Relaxed structures: Fm-3m LiCl(100) on I-42d CuGaSe2(103)

9 cells of LiCl(100) on 2 of CuGaSe2(103), with [011] along [3-1-1]; the film is strained by +1.1% and −4.4% in the plane and +1.4% along its normal. The learned potential PET-MAD placed the film on the substrate, for up to three pairs of terminations. DFT then relaxed up to 6 Å on each side of the interface, with the rest of the substrate held and the rest of the film rigid, and the same atoms of each slab alone.

The interface (72 Cl, 32 Cu, 32 Ga, 72 Li and 64 Se atoms), relaxed in r2SCAN+rVV10:
272
Lattice="2.7971 10.0444 0 -11.1886 0 0 0 0 60.48" pbc="T T F"
Se -7.136 0.865 7.731
Se -1.542 0.865 7.731
Se -4.217 7.05 8.575
Se 1.378 7.05 8.575
Ga -3.285 9.265 8.822
Ga 2.309 9.265 8.822
Se -9.804 3.21 9.484
Se -4.21 3.21 9.484
Ga -8.753 5.297 9.739
Ga -3.159 5.297 9.739
Cu -8.228 1.285 9.786
Cu -2.634 1.285 9.786
Se -6.982 9.44 10.299
Se -1.388 9.44 10.299
Cu -5.501 7.519 10.57
Cu 0.094 7.519 10.57
Se -6.881 5.599 11.144
Se -1.287 5.599 11.144
Ga -5.575 3.526 11.439
Ga 0.02 3.526 11.439
Se -7.036 1.66 11.854
Se -1.441 1.66 11.854
Ga -8.364 9.808 12.244
Ga -2.77 9.808 12.244
Se -4.203 7.875 12.59
Se 1.391 7.875 12.59
Cu -8.403 5.951 12.979
Cu -2.809 5.951 12.979
Se -9.768 4.018 13.391
Se -4.174 4.018 13.391
Cu -8.392 2.091 13.776
Cu -2.797 2.091 13.776
Se -9.79 0.182 14.172
Se -4.196 0.182 14.172
Ga -5.594 8.282 14.544
Ga 0 8.282 14.544
Se -7.014 6.355 14.928
Se -1.42 6.355 14.928
Ga -5.594 4.428 15.313
Ga 0 4.428 15.313
Se -6.993 2.483 15.685
Se -1.399 2.483 15.685
Cu -5.594 0.574 16.081
Cu 0 0.574 16.081
Se -4.174 8.691 16.466
Se 1.42 8.691 16.466
Cu -8.392 6.765 16.85
Cu -2.797 6.765 16.85
Se -9.79 4.856 17.246
Se -4.196 4.856 17.246
Ga -8.392 2.911 17.619
Ga -2.797 2.911 17.619
Se -9.812 0.984 18.003
Se -4.217 0.984 18.003
Ga -5.594 9.101 18.387
Ga 0 9.101 18.387
Se -6.993 7.157 18.76
Se -1.399 7.157 18.76
Cu -5.594 5.248 19.156
Cu 0 5.248 19.156
Se -6.971 3.321 19.54
Se -1.377 3.321 19.54
Cu -5.594 1.394 19.925
Cu 0 1.394 19.925
Se -4.196 9.53 20.321
Se 1.399 9.53 20.321
Ga -8.392 7.585 20.693
Ga -2.797 7.585 20.693
Se -4.217 5.658 21.078
Se 1.377 5.658 21.078
Ga -8.392 3.731 21.462
Ga -2.797 3.731 21.462
Se -9.79 1.786 21.834
Se -4.196 1.786 21.834
Cu -5.594 9.921 22.23
Cu 0 9.921 22.23
Se -6.971 7.995 22.615
Se -1.377 7.995 22.615
Cu -5.594 6.068 22.999
Cu 0 6.068 22.999
Se -6.993 4.159 23.395
Se -1.399 4.159 23.395
Ga -5.594 2.214 23.768
Ga 0 2.214 23.768
Se -7.015 0.287 24.152
Se -1.42 0.287 24.152
Ga -8.392 8.405 24.536
Ga -2.797 8.405 24.536
Se -4.196 6.46 24.909
Se 1.399 6.46 24.909
Cu -8.392 4.551 25.305
Cu -2.797 4.551 25.305
Se -9.768 2.624 25.689
Se -4.174 2.624 25.689
Cu -8.392 0.697 26.074
Cu -2.797 0.697 26.074
Se -6.993 8.832 26.47
Se -1.399 8.832 26.47
Ga -5.59 6.876 26.826
Ga 0.014 6.883 26.829
Se -7.036 4.976 27.242
Se -1.42 4.973 27.232
Ga 0.026 3.048 27.634
Ga -5.583 3.057 27.618
Se -6.996 1.102 27.954
Se -1.389 1.096 27.951
Cu -8.384 9.241 28.419
Cu -2.845 9.218 28.366
Se -4.177 7.251 28.778
Se 1.437 7.267 28.779
Cu -8.18 5.384 29.335
Cu -2.565 5.377 29.312
Se -4.163 3.52 29.512
Se -9.758 3.506 29.552
Ga -2.778 1.528 29.9
Ga -8.298 1.567 29.954
Ga -6.033 7.533 30.266
Ga -0.413 7.51 30.274
Se -1.479 9.659 30.294
Se -7.04 9.69 30.374
Cu -0.47 3.84 30.918
Cu -6.047 3.871 30.888
Se -7.117 5.878 31.422
Se -1.526 5.851 31.408
Se -1.585 1.982 31.854
Se -7.143 2.071 31.925
Cu -0.258 0.08 31.988
Cu -5.368 0.623 32.111
Cl 2.026 9.01 33.985
Cl -4.381 0.174 34.192
Li -2.18 1.446 34.397
Li -7.962 6.736 34.501
Cl 0.998 5.703 34.598
Cl -5.828 7.934 34.62
Cl -3.409 3.549 34.686
Cl -2.44 6.883 34.741
Li -0.217 7.851 34.659
Cl 0.113 2.338 34.758
Li -5.602 2.405 34.813
Li -8.906 3.392 34.804
Cl -6.782 4.561 34.761
Li -1.192 4.619 34.751
Li -4.61 5.729 34.821
Li -9.865 0.107 34.85
Li -3.701 9.05 34.879
Cl -7.721 1.175 35
Cl -2.138 1.21 37.173
Li 0.039 2.364 37.225
Li -3.351 3.483 37.202
Li 1.013 5.698 37.155
Li -2.418 6.824 37.23
Cl -8.052 6.864 37.222
Li -5.856 7.924 37.209
Cl -0.22 7.995 37.166
Cl -9.943 0.092 37.309
Cl -5.495 2.341 37.315
Cl -8.966 3.493 37.335
Li -6.799 4.616 37.253
Cl -1.181 4.61 37.277
Cl -4.617 5.724 37.309
Cl -3.629 9.044 37.323
Li -4.286 0.156 37.417
Li -7.725 1.257 37.367
Li 1.913 9.059 37.447
Li -9.888 0.132 39.861
Cl -4.294 0.132 39.861
Cl -7.713 1.248 39.861
Li -2.118 1.248 39.861
Li -5.537 2.364 39.861
Cl 0.057 2.364 39.861
Li -8.956 3.48 39.861
Cl -3.361 3.48 39.861
Cl -6.78 4.596 39.861
Li -1.186 4.596 39.861
Li -4.604 5.712 39.861
Cl 0.99 5.712 39.861
Li -8.023 6.828 39.861
Cl -2.429 6.828 39.861
Cl -5.848 7.944 39.861
Li -0.253 7.944 39.861
Li -3.672 9.06 39.861
Cl 1.922 9.06 39.861
Cl -9.888 0.132 42.438
Li -4.294 0.132 42.438
Li -7.713 1.248 42.438
Cl -2.118 1.248 42.438
Cl -5.537 2.364 42.438
Li 0.057 2.364 42.438
Cl -8.956 3.48 42.438
Li -3.361 3.48 42.438
Li -6.78 4.596 42.438
Cl -1.186 4.596 42.438
Cl -4.604 5.712 42.438
Li 0.99 5.712 42.438
Cl -8.023 6.828 42.438
Li -2.429 6.828 42.438
Li -5.848 7.944 42.438
Cl -0.253 7.944 42.438
Cl -3.672 9.06 42.438
Li 1.922 9.06 42.438
Li -9.888 0.132 45.015
Cl -4.294 0.132 45.015
Cl -7.713 1.248 45.015
Li -2.118 1.248 45.015
Li -5.537 2.364 45.015
Cl 0.057 2.364 45.015
Li -8.956 3.48 45.015
Cl -3.361 3.48 45.015
Cl -6.78 4.596 45.015
Li -1.186 4.596 45.015
Li -4.604 5.712 45.015
Cl 0.99 5.712 45.015
Li -8.023 6.828 45.015
Cl -2.429 6.828 45.015
Cl -5.848 7.944 45.015
Li -0.253 7.944 45.015
Li -3.672 9.06 45.015
Cl 1.922 9.06 45.015
Cl -9.888 0.132 47.592
Li -4.294 0.132 47.592
Li -7.713 1.248 47.592
Cl -2.118 1.248 47.592
Cl -5.537 2.364 47.592
Li 0.057 2.364 47.592
Cl -8.956 3.48 47.592
Li -3.361 3.48 47.592
Li -6.78 4.596 47.592
Cl -1.186 4.596 47.592
Cl -4.604 5.712 47.592
Li 0.99 5.712 47.592
Cl -8.023 6.828 47.592
Li -2.429 6.828 47.592
Li -5.848 7.944 47.592
Cl -0.253 7.944 47.592
Cl -3.672 9.06 47.592
Li 1.922 9.06 47.592
Cl -4.293 0.131 50.14
Cl -7.712 1.247 50.14
Cl 0.058 2.363 50.14
Cl -3.361 3.479 50.14
Cl -6.779 4.595 50.14
Cl 0.99 5.711 50.14
Cl -2.428 6.827 50.14
Cl -5.847 7.944 50.14
Cl 1.923 9.06 50.14
Li -9.884 0.137 50.208
Li -2.114 1.252 50.208
Li -5.533 2.369 50.208
Li -8.951 3.485 50.208
Li -1.182 4.601 50.208
Li -4.6 5.717 50.208
Li -8.019 6.833 50.208
Li -0.249 7.949 50.208
Li -3.668 9.065 50.208
Li -4.293 0.136 52.584
Li -7.712 1.252 52.584
Li 0.058 2.368 52.584
Li -3.361 3.484 52.584
Li -6.78 4.6 52.584
Li 0.99 5.716 52.584
Li -2.429 6.832 52.584
Li -5.847 7.948 52.584
Li 1.923 9.064 52.584
Cl -9.887 0.131 52.77
Cl -2.117 1.247 52.77
Cl -5.535 2.363 52.77
Cl -8.954 3.479 52.77
Cl -1.184 4.595 52.77
Cl -4.603 5.711 52.77
Cl -8.022 6.827 52.77
Cl -0.252 7.943 52.77
Cl -3.671 9.059 52.77

The strained slab of Fm-3m LiCl(100) alone (72 Cl and 72 Li atoms), relaxed in r2SCAN+rVV10:
144
Lattice="2.7971 10.0444 0 -11.1886 0 0 0 0 32" pbc="T T F"
Cl -4.293 0.13 6.958
Cl -7.711 1.246 6.956
Cl 0.057 2.364 6.958
Cl -3.36 3.477 6.956
Cl -6.775 4.593 6.955
Cl 0.994 5.711 6.952
Cl -2.428 6.827 6.955
Cl -5.849 7.942 6.953
Cl 1.924 9.06 6.952
Li -9.884 0.131 7.15
Li -2.123 1.254 7.152
Li -5.549 2.387 7.151
Li -8.968 3.5 7.152
Li -1.185 4.599 7.153
Li -4.603 5.717 7.153
Li -8.027 6.838 7.151
Li -0.26 7.951 7.153
Li -3.677 9.072 7.152
Li -4.292 0.137 9.498
Li -7.706 1.251 9.503
Li 0.056 2.365 9.506
Li -3.36 3.485 9.506
Li -6.781 4.599 9.508
Li 0.992 5.714 9.513
Li -2.43 6.833 9.506
Li -5.846 7.948 9.505
Li 1.925 9.063 9.503
Cl -9.887 0.132 9.587
Cl -2.117 1.246 9.588
Cl -5.536 2.367 9.591
Cl -8.956 3.483 9.589
Cl -1.187 4.596 9.589
Cl -4.604 5.716 9.59
Cl -8.023 6.83 9.586
Cl -0.251 7.942 9.587
Cl -3.671 9.063 9.589
Li -9.889 0.134 12.139
Cl -4.295 0.134 12.139
Cl -7.713 1.25 12.139
Li -2.119 1.25 12.139
Li -5.538 2.366 12.139
Cl 0.057 2.366 12.139
Li -8.956 3.482 12.139
Cl -3.362 3.482 12.139
Cl -6.781 4.598 12.139
Li -1.187 4.598 12.139
Li -4.605 5.714 12.139
Cl 0.989 5.714 12.139
Li -8.024 6.83 12.139
Cl -2.43 6.83 12.139
Cl -5.848 7.946 12.139
Li -0.254 7.946 12.139
Li -3.673 9.062 12.139
Cl 1.921 9.062 12.139
Cl -9.889 0.134 14.716
Li -4.295 0.134 14.716
Li -7.713 1.25 14.716
Cl -2.119 1.25 14.716
Cl -5.538 2.366 14.716
Li 0.057 2.366 14.716
Cl -8.956 3.482 14.716
Li -3.362 3.482 14.716
Li -6.781 4.598 14.716
Cl -1.187 4.598 14.716
Cl -4.605 5.714 14.716
Li 0.989 5.714 14.716
Cl -8.024 6.83 14.716
Li -2.43 6.83 14.716
Li -5.848 7.946 14.716
Cl -0.254 7.946 14.716
Cl -3.673 9.062 14.716
Li 1.921 9.062 14.716
Li -9.889 0.134 17.293
Cl -4.295 0.134 17.293
Cl -7.713 1.25 17.293
Li -2.119 1.25 17.293
Li -5.538 2.366 17.293
Cl 0.057 2.366 17.293
Li -8.956 3.482 17.293
Cl -3.362 3.482 17.293
Cl -6.781 4.598 17.293
Li -1.187 4.598 17.293
Li -4.605 5.714 17.293
Cl 0.989 5.714 17.293
Li -8.024 6.83 17.293
Cl -2.43 6.83 17.293
Cl -5.848 7.946 17.293
Li -0.254 7.946 17.293
Li -3.673 9.062 17.293
Cl 1.921 9.062 17.293
Cl -9.889 0.134 19.87
Li -4.295 0.134 19.87
Li -7.713 1.25 19.87
Cl -2.119 1.25 19.87
Cl -5.538 2.366 19.87
Li 0.057 2.366 19.87
Cl -8.956 3.482 19.87
Li -3.362 3.482 19.87
Li -6.781 4.598 19.87
Cl -1.187 4.598 19.87
Cl -4.605 5.714 19.87
Li 0.989 5.714 19.87
Cl -8.024 6.83 19.87
Li -2.43 6.83 19.87
Li -5.848 7.946 19.87
Cl -0.254 7.946 19.87
Cl -3.673 9.062 19.87
Li 1.921 9.062 19.87
Cl -4.294 0.134 22.418
Cl -7.713 1.25 22.418
Cl 0.057 2.366 22.418
Cl -3.362 3.482 22.418
Cl -6.78 4.598 22.418
Cl 0.99 5.714 22.418
Cl -2.429 6.83 22.418
Cl -5.848 7.946 22.418
Cl 1.922 9.062 22.418
Li -9.885 0.139 22.486
Li -2.115 1.255 22.486
Li -5.534 2.371 22.486
Li -8.952 3.487 22.486
Li -1.182 4.603 22.486
Li -4.601 5.719 22.486
Li -8.02 6.835 22.486
Li -0.25 7.951 22.486
Li -3.669 9.067 22.486
Li -4.294 0.138 24.862
Li -7.713 1.254 24.862
Li 0.057 2.37 24.862
Li -3.362 3.486 24.862
Li -6.781 4.602 24.862
Li 0.989 5.718 24.862
Li -2.429 6.834 24.862
Li -5.848 7.95 24.862
Li 1.922 9.066 24.862
Cl -9.887 0.133 25.048
Cl -2.118 1.249 25.048
Cl -5.536 2.365 25.048
Cl -8.955 3.481 25.048
Cl -1.185 4.597 25.048
Cl -4.604 5.713 25.048
Cl -8.023 6.829 25.048
Cl -0.253 7.945 25.048
Cl -3.672 9.061 25.048

The interface (72 Cl, 32 Cu, 32 Ga, 72 Li and 64 Se atoms), relaxed in r2SCAN+rVV10:
272
Lattice="2.7971 10.0444 0 -11.1886 0 0 0 0 60.48" pbc="T T F"
Se -7.337 9.321 7.758
Se -1.743 9.321 7.758
Se -7.104 5.571 8.397
Se -1.509 5.571 8.397
Cu -8.539 0.664 8.468
Cu -2.945 0.664 8.468
Cu -6.064 7.651 8.865
Cu -0.469 7.651 8.865
Ga -6.026 3.937 9.567
Ga -0.432 3.937 9.567
Se -6.943 1.71 9.665
Se -1.349 1.71 9.665
Ga -8.316 9.735 9.869
Ga -2.721 9.735 9.869
Se -4.186 7.808 10.298
Se 1.408 7.808 10.298
Cu -8.156 5.923 10.511
Cu -2.562 5.923 10.511
Se -9.761 4.074 11.07
Se -4.166 4.074 11.07
Cu -8.474 2.082 11.502
Cu -2.88 2.082 11.502
Se -9.805 0.133 11.882
Se -4.21 0.133 11.882
Ga -5.566 8.256 12.228
Ga 0.028 8.256 12.228
Se -7.026 6.341 12.609
Se -1.431 6.341 12.609
Ga -5.594 4.428 13.013
Ga 0 4.428 13.013
Se -6.993 2.483 13.385
Se -1.399 2.483 13.385
Cu -5.594 0.574 13.781
Cu 0 0.574 13.781
Se -4.174 8.691 14.166
Se 1.42 8.691 14.166
Cu -8.392 6.765 14.55
Cu -2.797 6.765 14.55
Se -9.79 4.856 14.946
Se -4.196 4.856 14.946
Ga -8.392 2.911 15.319
Ga -2.797 2.911 15.319
Se -9.812 0.984 15.703
Se -4.217 0.984 15.703
Ga -5.594 9.101 16.087
Ga 0 9.101 16.087
Se -6.993 7.157 16.46
Se -1.399 7.157 16.46
Cu -5.594 5.248 16.856
Cu 0 5.248 16.856
Se -6.971 3.321 17.24
Se -1.377 3.321 17.24
Cu -5.594 1.394 17.625
Cu 0 1.394 17.625
Se -4.196 9.53 18.021
Se 1.399 9.53 18.021
Ga -8.392 7.585 18.393
Ga -2.797 7.585 18.393
Se -4.217 5.658 18.778
Se 1.377 5.658 18.778
Ga -8.392 3.731 19.162
Ga -2.797 3.731 19.162
Se -9.79 1.786 19.534
Se -4.196 1.786 19.534
Cu -5.594 9.921 19.93
Cu 0 9.921 19.93
Se -6.971 7.995 20.315
Se -1.377 7.995 20.315
Cu -5.594 6.068 20.699
Cu 0 6.068 20.699
Se -6.993 4.159 21.095
Se -1.399 4.159 21.095
Ga -5.594 2.214 21.468
Ga 0 2.214 21.468
Se -7.015 0.287 21.852
Se -1.42 0.287 21.852
Ga -8.392 8.405 22.236
Ga -2.797 8.405 22.236
Se -4.196 6.46 22.609
Se 1.399 6.46 22.609
Cu -8.392 4.551 23.005
Cu -2.797 4.551 23.005
Se -9.768 2.624 23.389
Se -4.174 2.624 23.389
Cu -8.392 0.697 23.774
Cu -2.797 0.697 23.774
Se -6.993 8.832 24.17
Se -1.399 8.832 24.17
Ga -5.594 6.888 24.542
Ga 0 6.888 24.542
Se -7.015 4.961 24.927
Se -1.42 4.961 24.927
Ga -5.594 3.034 25.311
Ga 0 3.034 25.311
Se -6.993 1.089 25.683
Se -1.399 1.089 25.683
Cu -8.392 9.225 26.08
Cu -2.797 9.225 26.08
Se -4.178 7.297 26.479
Se 1.414 7.309 26.476
Cu -8.39 5.386 26.869
Cu -2.792 5.37 26.877
Se -9.786 3.463 27.245
Se -4.186 3.445 27.263
Ga -8.375 1.523 27.597
Ga -2.755 1.513 27.659
Se -7.042 9.661 27.974
Se -1.444 9.659 27.994
Ga -5.587 7.806 28.413
Ga 0.001 7.79 28.412
Se -6.898 5.723 28.714
Se -1.266 5.698 28.705
Cu -5.486 3.844 29.269
Cu 0.121 3.776 29.282
Se -6.952 1.922 29.506
Se -1.328 1.875 29.583
Cu -8.381 9.91 29.997
Cu -2.827 9.978 29.954
Ga -8.764 5.98 30.126
Ga -3.129 6.029 30.108
Se 1.323 8.046 30.421
Se -4.25 8.084 30.391
Ga -8.855 2.015 30.96
Se -4.191 4.286 31.241
Se -9.813 4.2 31.287
Ga -2.971 2.168 31.367
Se -9.729 0.139 31.85
Se -4.33 0.403 31.855
Cl -1.822 2.525 33.433
Li -4.425 1.368 34.316
Li -0.73 0.35 34.472
Cl -1.174 5.946 34.54
Cl -5.454 3.72 34.623
Cl -4.587 7.159 34.555
Cl -8.006 8.219 34.627
Li -5.912 9.453 34.594
Cl -6.55 0.428 34.746
Li 0.181 3.841 34.698
Cl -8.863 4.921 34.692
Li -3.455 5.081 34.72
Li -6.716 6.024 34.834
Li 0.989 7.144 34.844
Li -2.401 8.298 34.799
Cl -0.165 9.341 34.798
Cl -9.888 1.661 34.883
Li -7.664 2.668 34.934
Li -6.446 0.435 37.235
Cl -4.235 1.561 37.226
Li -5.468 3.738 37.2
Cl 0.011 3.804 37.224
Li -8.93 4.903 37.244
Cl -3.314 4.872 37.194
Li -1.164 6.011 37.207
Li -4.603 7.18 37.215
Li -8.004 8.278 37.212
Li -0.221 9.395 37.238
Cl -0.864 0.466 37.278
Li -9.868 1.537 37.296
Cl -7.671 2.69 37.338
Cl -6.725 6.009 37.267
Cl 1.023 7.11 37.287
Cl -2.406 8.223 37.262
Cl -5.836 9.355 37.284
Li -2.099 2.626 37.48
Cl -6.443 0.436 39.846
Li -0.849 0.436 39.846
Cl -9.862 1.552 39.846
Li -4.268 1.552 39.846
Li -7.687 2.668 39.846
Cl -2.092 2.668 39.846
Cl -5.511 3.784 39.846
Li 0.083 3.784 39.846
Cl -8.93 4.9 39.846
Li -3.335 4.9 39.846
Li -6.754 6.016 39.846
Cl -1.16 6.016 39.846
Cl -4.579 7.133 39.846
Li 1.016 7.133 39.846
Cl -7.997 8.249 39.846
Li -2.403 8.249 39.846
Li -5.822 9.365 39.846
Cl -0.227 9.365 39.846
Li -6.443 0.436 42.423
Cl -0.849 0.436 42.423
Li -9.862 1.552 42.423
Cl -4.268 1.552 42.423
Cl -7.687 2.668 42.423
Li -2.092 2.668 42.423
Li -5.511 3.784 42.423
Cl 0.083 3.784 42.423
Li -8.93 4.9 42.423
Cl -3.335 4.9 42.423
Cl -6.754 6.016 42.423
Li -1.16 6.016 42.423
Li -4.579 7.133 42.423
Cl 1.016 7.133 42.423
Li -7.997 8.249 42.423
Cl -2.403 8.249 42.423
Cl -5.822 9.365 42.423
Li -0.227 9.365 42.423
Cl -6.443 0.436 45
Li -0.849 0.436 45
Cl -9.862 1.552 45
Li -4.268 1.552 45
Li -7.687 2.668 45
Cl -2.092 2.668 45
Cl -5.511 3.784 45
Li 0.083 3.784 45
Cl -8.93 4.9 45
Li -3.335 4.9 45
Li -6.754 6.016 45
Cl -1.16 6.016 45
Cl -4.579 7.133 45
Li 1.016 7.133 45
Cl -7.997 8.249 45
Li -2.403 8.249 45
Li -5.822 9.365 45
Cl -0.227 9.365 45
Li -6.443 0.436 47.577
Cl -0.849 0.436 47.577
Li -9.862 1.552 47.577
Cl -4.268 1.552 47.577
Cl -7.687 2.668 47.577
Li -2.092 2.668 47.577
Li -5.511 3.784 47.577
Cl 0.083 3.784 47.577
Li -8.93 4.9 47.577
Cl -3.335 4.9 47.577
Cl -6.754 6.016 47.577
Li -1.16 6.016 47.577
Li -4.579 7.133 47.577
Cl 1.016 7.133 47.577
Li -7.997 8.249 47.577
Cl -2.403 8.249 47.577
Cl -5.822 9.365 47.577
Li -0.227 9.365 47.577
Cl -6.443 0.436 50.124
Cl -9.861 1.552 50.124
Cl -2.092 2.668 50.124
Cl -5.51 3.784 50.124
Cl -8.929 4.9 50.124
Cl -1.159 6.016 50.124
Cl -4.578 7.132 50.124
Cl -7.997 8.248 50.124
Cl -0.227 9.364 50.124
Li -0.845 0.441 50.192
Li -4.264 1.557 50.192
Li -7.682 2.673 50.192
Li 0.087 3.789 50.192
Li -3.331 4.905 50.192
Li -6.75 6.021 50.192
Li 1.02 7.137 50.192
Li -2.399 8.253 50.192
Li -5.818 9.369 50.192
Li -6.443 0.44 52.569
Li -9.862 1.556 52.569
Li -2.092 2.672 52.569
Li -5.511 3.788 52.569
Li -8.929 4.904 52.569
Li -1.16 6.02 52.569
Li -4.578 7.136 52.569
Li -7.997 8.252 52.569
Li -0.227 9.368 52.569
Cl -0.848 0.435 52.755
Cl -4.266 1.551 52.755
Cl -7.685 2.667 52.755
Cl 0.085 3.783 52.755
Cl -3.334 4.899 52.755
Cl -6.753 6.015 52.755
Cl 1.017 7.131 52.755
Cl -2.402 8.247 52.755
Cl -5.82 9.363 52.755
